Relaxed structures from a DFT study of CH3O adsorbed on Si-terminated Mo3Si(110)

They can include metastable forms and reference structures, such as a clean host or a free molecule. Learned potentials proposed many of the starting structures, and made any amorphous part.

A slab (CH3Mo48OSi24), relaxed in rev-vdW-DF2 with the first 32 atoms held:
77
Lattice="11.9807 0 0 -3.9936 11.2955 0 0 0 22.5" pbc="T T F"
Si 5.99 0 6
Si 9.984 1.412 6
Si 1.997 2.824 6
Si 5.99 4.236 6
Si -1.997 5.648 6
Si 1.997 7.06 6
Si 5.99 8.472 6
Si -1.997 9.884 6
Mo 0.499 0.706 6.865
Mo 3.494 0.706 6.865
Mo -0.499 3.53 6.865
Mo 8.486 3.53 6.865
Mo 4.493 6.354 6.865
Mo 7.488 6.354 6.865
Mo 0.499 9.178 6.865
Mo 3.494 9.178 6.865
Mo 7.987 0.706 7.729
Mo 5.99 2.118 7.729
Mo 3.994 3.53 7.729
Mo 1.997 4.942 7.729
Mo 0 6.354 7.729
Mo -1.997 7.766 7.729
Mo 7.987 9.178 7.729
Mo 5.99 10.589 7.729
Mo 1.498 2.118 8.594
Mo 10.483 2.118 8.594
Mo 6.489 4.942 8.594
Mo 9.485 4.942 8.594
Mo 2.496 7.766 8.594
Mo 5.491 7.766 8.594
Mo -1.498 10.589 8.594
Mo 1.498 10.589 8.594
Si 0.007 0.009 9.434
Si 3.986 1.398 9.435
Si 7.997 2.839 9.433
Si -0.004 4.228 9.435
Si 4.003 5.666 9.447
Si 7.975 7.049 9.442
Si 0.002 8.479 9.444
Si 3.993 9.869 9.433
Mo 9.424 0.619 10.319
Mo 6.552 0.799 10.313
Mo 5.432 3.449 10.316
Mo 2.563 3.612 10.31
Mo 1.437 6.287 10.343
Mo -1.452 6.443 10.317
Mo -2.544 9.088 10.327
Mo 6.549 9.259 10.322
Mo 2.014 9.197 11.115
Mo 1.997 0.702 11.16
Mo -0.004 2.106 11.153
Mo 9.974 3.521 11.155
Mo 7.987 4.937 11.161
Mo 5.989 6.351 11.17
Mo 3.995 7.773 11.184
Mo 0.008 10.592 11.156
Mo 0.42 4.819 12.029
Mo 4.45 2.055 12.099
Mo 7.532 2.182 12.104
Mo 3.525 4.995 12.125
Mo 8.447 7.686 12.113
Mo -0.433 7.887 12.108
Mo 4.451 10.526 12.111
Mo 7.541 10.656 12.102
Si 6.039 0.058 12.675
Si 9.938 1.344 12.689
Si 2.042 2.882 12.68
Si 5.941 4.173 12.69
Si -1.935 5.714 12.695
Si 2.008 6.99 12.729
Si 6.052 8.536 12.694
Si -2.038 9.821 12.7
O 0.934 7.545 13.991
H 1.613 9.437 14.603
C 1.228 8.496 15.03
H 0.294 8.691 15.572
H 1.977 8.067 15.713

A slab (CH3Mo48OSi24), relaxed in rev-vdW-DF2 with the first 32 atoms held:
77
Lattice="11.9807 0 0 -3.9936 11.2955 0 0 0 22.5" pbc="T T F"
Si 5.99 0 6
Si 9.984 1.412 6
Si 1.997 2.824 6
Si 5.99 4.236 6
Si -1.997 5.648 6
Si 1.997 7.06 6
Si 5.99 8.472 6
Si -1.997 9.884 6
Mo 0.499 0.706 6.865
Mo 3.494 0.706 6.865
Mo -0.499 3.53 6.865
Mo 8.486 3.53 6.865
Mo 4.493 6.354 6.865
Mo 7.488 6.354 6.865
Mo 0.499 9.178 6.865
Mo 3.494 9.178 6.865
Mo 7.987 0.706 7.729
Mo 5.99 2.118 7.729
Mo 3.994 3.53 7.729
Mo 1.997 4.942 7.729
Mo 0 6.354 7.729
Mo -1.997 7.766 7.729
Mo 7.987 9.178 7.729
Mo 5.99 10.589 7.729
Mo 1.498 2.118 8.594
Mo 10.483 2.118 8.594
Mo 6.489 4.942 8.594
Mo 9.485 4.942 8.594
Mo 2.496 7.766 8.594
Mo 5.491 7.766 8.594
Mo -1.498 10.589 8.594
Mo 1.498 10.589 8.594
Si 0.006 0.016 9.436
Si 3.985 1.4 9.439
Si 7.996 2.837 9.437
Si -0.008 4.219 9.438
Si 4.004 5.66 9.437
Si 7.983 7.054 9.45
Si 0.013 8.483 9.436
Si 3.981 9.87 9.438
Mo 9.42 0.623 10.317
Mo 6.548 0.791 10.317
Mo 5.431 3.445 10.321
Mo 2.557 3.614 10.317
Mo 1.441 6.266 10.317
Mo -1.436 6.432 10.308
Mo -2.543 9.112 10.332
Mo 6.543 9.262 10.308
Mo 1.999 0.696 11.157
Mo 0 2.113 11.162
Mo 9.985 3.531 11.163
Mo 7.986 4.938 11.163
Mo 5.987 6.351 11.163
Mo 3.994 7.766 11.163
Mo 1.992 9.176 11.162
Mo -0.011 10.589 11.157
Mo 4.447 2.053 12.107
Mo 7.531 2.177 12.108
Mo 0.45 4.874 12.104
Mo 3.536 5.002 12.108
Mo 8.458 7.726 12.072
Mo -0.46 7.834 12.076
Mo 4.445 10.521 12.105
Mo 7.538 10.65 12.075
Si 6.034 0.058 12.683
Si 9.941 1.344 12.683
Si 2.037 2.885 12.683
Si 5.944 4.17 12.692
Si -1.952 5.723 12.686
Si 1.947 6.996 12.683
Si 6.046 8.539 12.686
Si -2.014 9.859 12.837
O -1.87 10.071 14.492
H 2.392 0.803 14.925
H -0.104 11.117 14.895
C -1.174 11.11 15.171
H -1.27 10.931 16.25

A slab (CH3Mo48OSi24), relaxed in rev-vdW-DF2 with the first 32 atoms held:
77
Lattice="11.9807 0 0 -3.9936 11.2955 0 0 0 22.5" pbc="T T F"
Si 5.99 0 6
Si 9.984 1.412 6
Si 1.997 2.824 6
Si 5.99 4.236 6
Si -1.997 5.648 6
Si 1.997 7.06 6
Si 5.99 8.472 6
Si -1.997 9.884 6
Mo 0.499 0.706 6.865
Mo 3.494 0.706 6.865
Mo -0.499 3.53 6.865
Mo 8.486 3.53 6.865
Mo 4.493 6.354 6.865
Mo 7.488 6.354 6.865
Mo 0.499 9.178 6.865
Mo 3.494 9.178 6.865
Mo 7.987 0.706 7.729
Mo 5.99 2.118 7.729
Mo 3.994 3.53 7.729
Mo 1.997 4.942 7.729
Mo 0 6.354 7.729
Mo -1.997 7.766 7.729
Mo 7.987 9.178 7.729
Mo 5.99 10.589 7.729
Mo 1.498 2.118 8.594
Mo 10.483 2.118 8.594
Mo 6.489 4.942 8.594
Mo 9.485 4.942 8.594
Mo 2.496 7.766 8.594
Mo 5.491 7.766 8.594
Mo -1.498 10.589 8.594
Mo 1.498 10.589 8.594
Si 0.006 0.016 9.436
Si 3.985 1.4 9.439
Si 7.996 2.837 9.437
Si -0.008 4.219 9.438
Si 4.004 5.66 9.437
Si 7.983 7.054 9.45
Si 0.013 8.483 9.436
Si 3.981 9.87 9.438
Mo 9.421 0.623 10.317
Mo 6.548 0.791 10.317
Mo 5.431 3.445 10.321
Mo 2.557 3.613 10.317
Mo 1.441 6.265 10.317
Mo -1.436 6.432 10.307
Mo -2.542 9.111 10.332
Mo 6.543 9.262 10.308
Mo 2 0.696 11.157
Mo 0 2.113 11.162
Mo 9.985 3.53 11.163
Mo 7.986 4.938 11.163
Mo 5.987 6.351 11.163
Mo 3.994 7.766 11.163
Mo 1.992 9.176 11.162
Mo -0.01 10.588 11.156
Mo 4.447 2.053 12.107
Mo 7.531 2.177 12.108
Mo 0.451 4.874 12.105
Mo 3.536 5.002 12.108
Mo 8.458 7.726 12.072
Mo -0.459 7.833 12.075
Mo 4.446 10.521 12.104
Mo 7.539 10.649 12.077
Si 6.034 0.058 12.683
Si 9.941 1.343 12.683
Si 2.037 2.884 12.684
Si 5.944 4.17 12.692
Si -1.952 5.723 12.686
Si 1.947 6.996 12.683
Si 6.047 8.538 12.686
Si -2.014 9.858 12.837
O -1.856 10.063 14.492
H 2.569 0.773 14.893
H -0.018 10.96 14.923
C -1.091 11.052 15.17
H -1.23 10.905 16.249

A slab (CH3Mo48OSi24), relaxed in rev-vdW-DF2 with the first 32 atoms held:
77
Lattice="11.9807 0 0 -3.9936 11.2955 0 0 0 22.5" pbc="T T F"
Si 5.99 0 6
Si 9.984 1.412 6
Si 1.997 2.824 6
Si 5.99 4.236 6
Si -1.997 5.648 6
Si 1.997 7.06 6
Si 5.99 8.472 6
Si -1.997 9.884 6
Mo 0.499 0.706 6.865
Mo 3.494 0.706 6.865
Mo -0.499 3.53 6.865
Mo 8.486 3.53 6.865
Mo 4.493 6.354 6.865
Mo 7.488 6.354 6.865
Mo 0.499 9.178 6.865
Mo 3.494 9.178 6.865
Mo 7.987 0.706 7.729
Mo 5.99 2.118 7.729
Mo 3.994 3.53 7.729
Mo 1.997 4.942 7.729
Mo 0 6.354 7.729
Mo -1.997 7.766 7.729
Mo 7.987 9.178 7.729
Mo 5.99 10.589 7.729
Mo 1.498 2.118 8.594
Mo 10.483 2.118 8.594
Mo 6.489 4.942 8.594
Mo 9.485 4.942 8.594
Mo 2.496 7.766 8.594
Mo 5.491 7.766 8.594
Mo -1.498 10.589 8.594
Mo 1.498 10.589 8.594
Si 0.013 0.015 9.447
Si 3.982 1.407 9.431
Si 7.998 2.837 9.434
Si -0.008 4.22 9.442
Si 4 5.658 9.434
Si 7.979 7.052 9.433
Si 0.005 8.476 9.444
Si 3.982 9.872 9.435
Mo 9.427 0.623 10.317
Mo 6.555 0.794 10.315
Mo 5.43 3.443 10.32
Mo 2.553 3.613 10.321
Mo 1.43 6.277 10.325
Mo -1.429 6.426 10.316
Mo -2.542 9.098 10.34
Mo 6.544 9.269 10.312
Mo 0.01 10.611 11.117
Mo 2.002 0.711 11.178
Mo -0.003 2.115 11.17
Mo 9.979 3.528 11.164
Mo 7.983 4.929 11.155
Mo 5.98 6.346 11.153
Mo 3.99 7.764 11.16
Mo 1.996 9.186 11.156
Mo 8.393 7.652 12.025
Mo 4.446 2.054 12.11
Mo 7.532 2.178 12.107
Mo 0.439 4.879 12.114
Mo 3.54 5.012 12.102
Mo -0.405 7.879 12.102
Mo 4.447 10.528 12.1
Mo 7.532 10.633 12.131
Si 6.024 0.061 12.683
Si 9.941 1.342 12.692
Si 2.036 2.902 12.692
Si 5.941 4.167 12.689
Si -1.952 5.736 12.694
Si 1.951 7 12.698
Si 6.028 8.532 12.681
Si -2.051 9.878 12.727
O -1.049 9.159 13.969
H -2.398 7.941 15.025
C -1.549 8.62 15.208
H -0.729 8.061 15.678
H -1.865 9.448 15.86

A slab (CH3Mo48OSi24), relaxed in rev-vdW-DF2 with the first 32 atoms held:
77
Lattice="11.9807 0 0 -3.9936 11.2955 0 0 0 22.5" pbc="T T F"
Si 5.99 0 6
Si 9.984 1.412 6
Si 1.997 2.824 6
Si 5.99 4.236 6
Si -1.997 5.648 6
Si 1.997 7.06 6
Si 5.99 8.472 6
Si -1.997 9.884 6
Mo 0.499 0.706 6.865
Mo 3.494 0.706 6.865
Mo -0.499 3.53 6.865
Mo 8.486 3.53 6.865
Mo 4.493 6.354 6.865
Mo 7.488 6.354 6.865
Mo 0.499 9.178 6.865
Mo 3.494 9.178 6.865
Mo 7.987 0.706 7.729
Mo 5.99 2.118 7.729
Mo 3.994 3.53 7.729
Mo 1.997 4.942 7.729
Mo 0 6.354 7.729
Mo -1.997 7.766 7.729
Mo 7.987 9.178 7.729
Mo 5.99 10.589 7.729
Mo 1.498 2.118 8.594
Mo 10.483 2.118 8.594
Mo 6.489 4.942 8.594
Mo 9.485 4.942 8.594
Mo 2.496 7.766 8.594
Mo 5.491 7.766 8.594
Mo -1.498 10.589 8.594
Mo 1.498 10.589 8.594
Si 0.007 0.016 9.435
Si 3.986 1.401 9.438
Si 7.995 2.838 9.437
Si -0.008 4.219 9.438
Si 4.004 5.66 9.438
Si 7.983 7.054 9.449
Si 0.013 8.484 9.435
Si 3.98 9.871 9.439
Mo 9.42 0.624 10.318
Mo 6.547 0.791 10.318
Mo 5.431 3.445 10.323
Mo 2.557 3.613 10.317
Mo 1.443 6.264 10.317
Mo -1.435 6.432 10.307
Mo -2.544 9.111 10.336
Mo 6.542 9.263 10.308
Mo 2.002 0.699 11.153
Mo 0.003 2.115 11.161
Mo 9.985 3.531 11.162
Mo 7.986 4.938 11.164
Mo 5.988 6.352 11.165
Mo 3.995 7.766 11.164
Mo 1.993 9.177 11.163
Mo -0.008 10.591 11.158
Mo 4.445 2.051 12.112
Mo 7.53 2.178 12.108
Mo 0.452 4.875 12.105
Mo 3.536 5.001 12.11
Mo 8.455 7.718 12.068
Mo -0.46 7.833 12.073
Mo 4.445 10.521 12.107
Mo 7.539 10.657 12.069
Si 6.035 0.059 12.687
Si 9.941 1.346 12.682
Si 2.038 2.883 12.686
Si 5.943 4.17 12.693
Si -1.951 5.722 12.684
Si 1.946 6.997 12.684
Si 6.049 8.542 12.688
Si -1.998 9.88 12.83
O -1.922 10.285 14.457
H -3.008 8.687 15.284
C -2.166 9.362 15.519
H -1.27 8.751 15.717
H -2.413 9.943 16.418
